Relaxed structures from a DFT study of one H2 molecule on free-standing monolayer h-BN with a single B vacancy

They can include metastable forms, forms that only their symmetry keeps from distorting, and reference structures, such as a clean host or a free molecule. Many lattices were held, and may come from another functional. Learned potentials proposed many of the starting structures, and made any amorphous part.

A sheet (35 B, 2 H and 36 N atoms, net moment 1 μB), relaxed in r2SCAN+rVV10:
73
Lattice="14.9898 0 0 -7.4949 12.9816 0 0 0 14" pbc="T T F"
N 6.1 12.171 5.331
B 6.213 10.785 5.538
B 12.46 0.007 5.556
N 4.969 1.444 5.643
N 7.465 1.439 5.64
N 9.962 1.438 5.644
B 6.218 2.162 5.641
N 6.217 3.604 5.645
B 4.969 4.327 5.646
N 4.964 5.766 5.644
B 3.714 6.487 5.645
N 3.708 7.926 5.625
N 6.209 7.921 5.642
B 2.46 8.65 5.631
B 4.958 8.639 5.607
N 2.458 10.091 5.606
N 4.949 10.075 5.56
B 1.21 10.814 5.629
B 3.708 10.809 5.568
N 1.213 12.256 5.622
N 3.709 12.251 5.567
B -0.035 12.979 5.64
B 2.463 12.978 5.608
B 2.46 0.03 5.71
B 4.961 0.003 5.668
N 12.46 1.435 5.689
N 2.481 1.458 5.679
B 3.727 2.172 5.653
B 8.714 2.159 5.657
B 11.211 2.158 5.695
N 1.225 3.624 5.749
N 3.721 3.611 5.656
N 8.714 3.601 5.687
N 11.211 3.6 5.747
B 2.473 4.334 5.691
B 7.465 4.322 5.672
B 9.962 4.321 5.728
N -0.035 5.772 5.739
N 2.465 5.773 5.673
N 7.463 5.763 5.686
N 9.961 5.764 5.745
B -1.285 6.491 5.748
B 1.213 6.491 5.695
B 6.213 6.482 5.657
B 8.711 6.483 5.721
N -1.288 7.934 5.728
N 1.21 7.932 5.67
N 8.708 7.924 5.728
B 7.457 8.637 5.68
B -2.537 8.655 5.735
B -0.039 8.653 5.688
B 9.952 8.651 5.742
N -5.037 10.096 5.738
N -2.539 10.097 5.715
N -0.04 10.095 5.665
N 7.451 10.074 5.659
B -3.789 10.82 5.722
B -1.289 10.817 5.681
B 8.676 10.805 5.717
N -3.784 12.261 5.7
N -1.286 12.259 5.661
B 13.698 2.149 5.796
B 1.246 2.174 5.779
N -1.28 3.608 5.793
B -0.031 4.331 5.769
B 12.457 4.324 5.773
N -2.533 5.768 5.768
B 11.207 6.488 5.758
N -3.785 7.933 5.753
N -6.194 12.21 5.788
N -0.009 1.579 5.966
H 6.58 12.762 8.267
H 5.963 12.649 8.669

A sheet (35 B, 2 H and 36 N atoms, net moment 1 μB), relaxed in r2SCAN+rVV10:
73
Lattice="14.9898 0 0 -7.4949 12.9816 0 0 0 14" pbc="T T F"
H 7.002 12.692 6.23
N 6.155 12.21 6.492
N 7.482 10.086 6.725
B 6.221 10.797 6.664
B 7.491 8.644 6.805
N 4.982 10.08 6.817
B 4.987 12.977 6.801
N 7.498 5.765 6.946
N 9.997 5.765 6.939
B -3.745 6.487 6.94
B 6.248 6.485 6.937
B 8.746 6.485 6.91
N -3.744 7.929 6.921
N 6.244 7.924 6.854
N 8.744 7.927 6.855
B 4.991 8.644 6.879
B 9.995 8.643 6.882
N -4.988 10.085 6.898
B 3.74 10.811 6.883
B 8.728 10.786 6.856
N 3.74 12.254 6.907
N 10.001 1.439 6.989
N 12.51 1.432 6.997
B 8.752 2.161 7.018
B 11.256 2.156 6.997
N 8.75 3.603 7.001
N 11.249 3.601 7.005
B -2.495 4.328 7.014
B 7.5 4.324 7.006
B 9.999 4.322 6.98
N -2.496 5.77 6.976
N 5 5.768 7.013
B -1.248 6.493 7.003
B 1.251 6.494 7.044
B 3.75 6.49 7.013
N -1.249 7.934 6.986
N 1.248 7.934 7.006
N 3.745 7.928 6.958
B -2.498 8.654 6.964
B 0 8.655 7.002
B 2.497 8.652 6.972
N -2.498 10.096 6.999
N -0.001 10.096 7.014
N 2.493 10.093 6.952
B -3.746 10.817 6.998
B -1.249 10.818 7.034
B 1.248 10.816 7
N -6.102 12.179 6.987
N 1.25 12.258 7.022
B 2.499 12.978 6.983
B 2.518 0.031 7.143
B 5.007 0.004 7.119
B 7.499 0 7.058
N 7.501 1.442 7.062
B 6.252 2.165 7.098
N -1.247 3.615 7.093
N 6.251 3.606 7.07
B 0.002 4.337 7.125
B 2.505 4.337 7.141
B 5.003 4.329 7.085
N 0.001 5.776 7.057
N 2.502 5.775 7.066
N -3.733 12.259 7.1
N -1.245 12.26 7.077
N 5.002 1.446 7.154
B -1.251 2.174 7.198
B 3.754 2.172 7.21
N 1.257 3.627 7.196
N 3.754 3.613 7.168
N 2.501 1.458 7.287
B 1.254 2.195 7.345
N -0.003 1.546 7.51
H 0.001 0.57 7.77

A sheet (35 B, 2 H and 36 N atoms, net moment 1 μB), relaxed in r2SCAN+rVV10:
73
Lattice="14.9898 0 0 -7.4949 12.9816 0 0 0 14" pbc="T T F"
N 6.14 12.188 5.31
B 12.503 0.031 5.506
B 6.257 10.805 5.519
N -6.149 12.231 5.49
N 3.752 12.274 5.529
B 5.004 0.026 5.6
B 7.503 0.021 5.593
B 10.001 0.02 5.564
B 2.502 0.054 5.593
N 5.012 1.467 5.619
N 7.508 1.463 5.607
N 10.006 1.462 5.593
N 12.504 1.461 5.62
B 6.261 2.185 5.631
B 8.757 2.183 5.622
B 11.254 2.182 5.637
B 5.002 8.662 5.638
N -4.992 10.118 5.621
N -2.495 10.12 5.631
N 0.004 10.118 5.626
N 2.502 10.114 5.602
N 4.992 10.097 5.568
N 7.496 10.095 5.624
B -3.745 10.842 5.61
B -1.245 10.84 5.616
B 1.254 10.837 5.6
B 3.751 10.831 5.558
B 8.723 10.827 5.592
N -3.741 12.284 5.59
N -1.243 12.282 5.597
N 1.257 12.279 5.579
N 2.523 1.48 5.663
B -1.249 2.174 5.746
B 3.77 2.195 5.661
N 3.765 3.633 5.705
N 6.26 3.626 5.667
N 8.757 3.624 5.665
N 11.254 3.623 5.699
B -2.489 4.347 5.737
B 5.013 4.349 5.693
B 7.509 4.345 5.679
B 10.006 4.345 5.693
B 2.517 4.357 5.739
N -2.489 5.791 5.733
N 0.009 5.795 5.749
N 2.509 5.796 5.729
N 5.008 5.789 5.703
N 7.507 5.786 5.702
N 10.005 5.787 5.712
B -3.739 6.511 5.713
B -1.241 6.515 5.728
B 1.258 6.515 5.724
B 3.758 6.511 5.703
B 6.257 6.505 5.695
B 8.755 6.506 5.704
N 3.752 7.949 5.669
N 6.252 7.944 5.674
N 8.753 7.947 5.692
N -3.741 7.955 5.688
N -1.244 7.956 5.693
N 1.254 7.955 5.686
B -4.993 8.673 5.666
B -2.493 8.678 5.671
B 0.005 8.677 5.668
B 2.504 8.673 5.652
B 7.501 8.659 5.67
B 1.288 2.195 5.771
N -1.237 3.631 5.765
N 1.268 3.646 5.775
B 0.012 4.354 5.773
N 0.029 1.596 5.935
H 7.299 12.527 8.066
H 7.253 12.121 8.69

A sheet (35 B, 2 H and 36 N atoms, net moment 1 μB), relaxed in r2SCAN+rVV10:
73
Lattice="14.9898 0 0 -7.4949 12.9816 0 0 0 14" pbc="T T F"
N 6.164 12.188 5.327
B 6.278 10.803 5.54
B 10.023 0.015 5.617
B 12.526 0.025 5.562
B 5.023 8.657 5.626
N 2.523 10.11 5.624
N 5.014 10.093 5.571
B 1.275 10.833 5.642
B 3.773 10.827 5.58
N 1.279 12.275 5.633
N 3.774 12.27 5.575
B 2.525 0.05 5.726
B 5.027 0.022 5.682
B 7.525 0.016 5.651
N 2.547 1.477 5.713
N 5.035 1.463 5.669
N 7.531 1.458 5.653
N 10.029 1.456 5.651
N 12.527 1.452 5.7
B 3.793 2.191 5.69
B 6.284 2.181 5.664
B 8.78 2.178 5.666
B 11.278 2.176 5.703
N 3.787 3.63 5.703
N 6.282 3.622 5.673
N 8.78 3.619 5.694
B 5.035 4.346 5.685
B 7.531 4.341 5.688
B 10.028 4.34 5.731
B 2.539 4.353 5.737
N 2.53 5.792 5.716
N 5.029 5.785 5.681
N 7.529 5.782 5.697
N 10.027 5.782 5.743
B 1.279 6.51 5.726
B 3.779 6.506 5.683
B 6.279 6.5 5.678
B 8.777 6.501 5.721
N 3.773 7.945 5.654
N 6.274 7.939 5.656
N 8.774 7.943 5.723
N -3.72 7.951 5.744
N -1.222 7.952 5.732
N 1.276 7.951 5.693
B -4.972 8.669 5.731
B -2.472 8.673 5.729
B 0.027 8.672 5.7
B 2.525 8.669 5.655
B 7.522 8.655 5.681
N -4.972 10.115 5.726
N -2.473 10.116 5.709
N 0.026 10.114 5.673
N 7.516 10.092 5.657
B -6.249 10.824 5.714
B -3.724 10.838 5.717
B -1.223 10.835 5.684
N -3.719 12.28 5.708
N -1.221 12.278 5.669
B -1.226 2.167 5.817
B 1.312 2.193 5.816
N -1.214 3.626 5.815
N 1.291 3.643 5.791
N 11.277 3.618 5.754
B -2.466 4.342 5.785
B 0.035 4.349 5.799
N -2.467 5.786 5.775
N 0.03 5.791 5.765
B -3.717 6.507 5.755
B -1.219 6.51 5.76
N -6.128 12.228 5.794
N 0.056 1.596 6
H 6.767 12.606 8.246
H 6.219 12.337 8.673
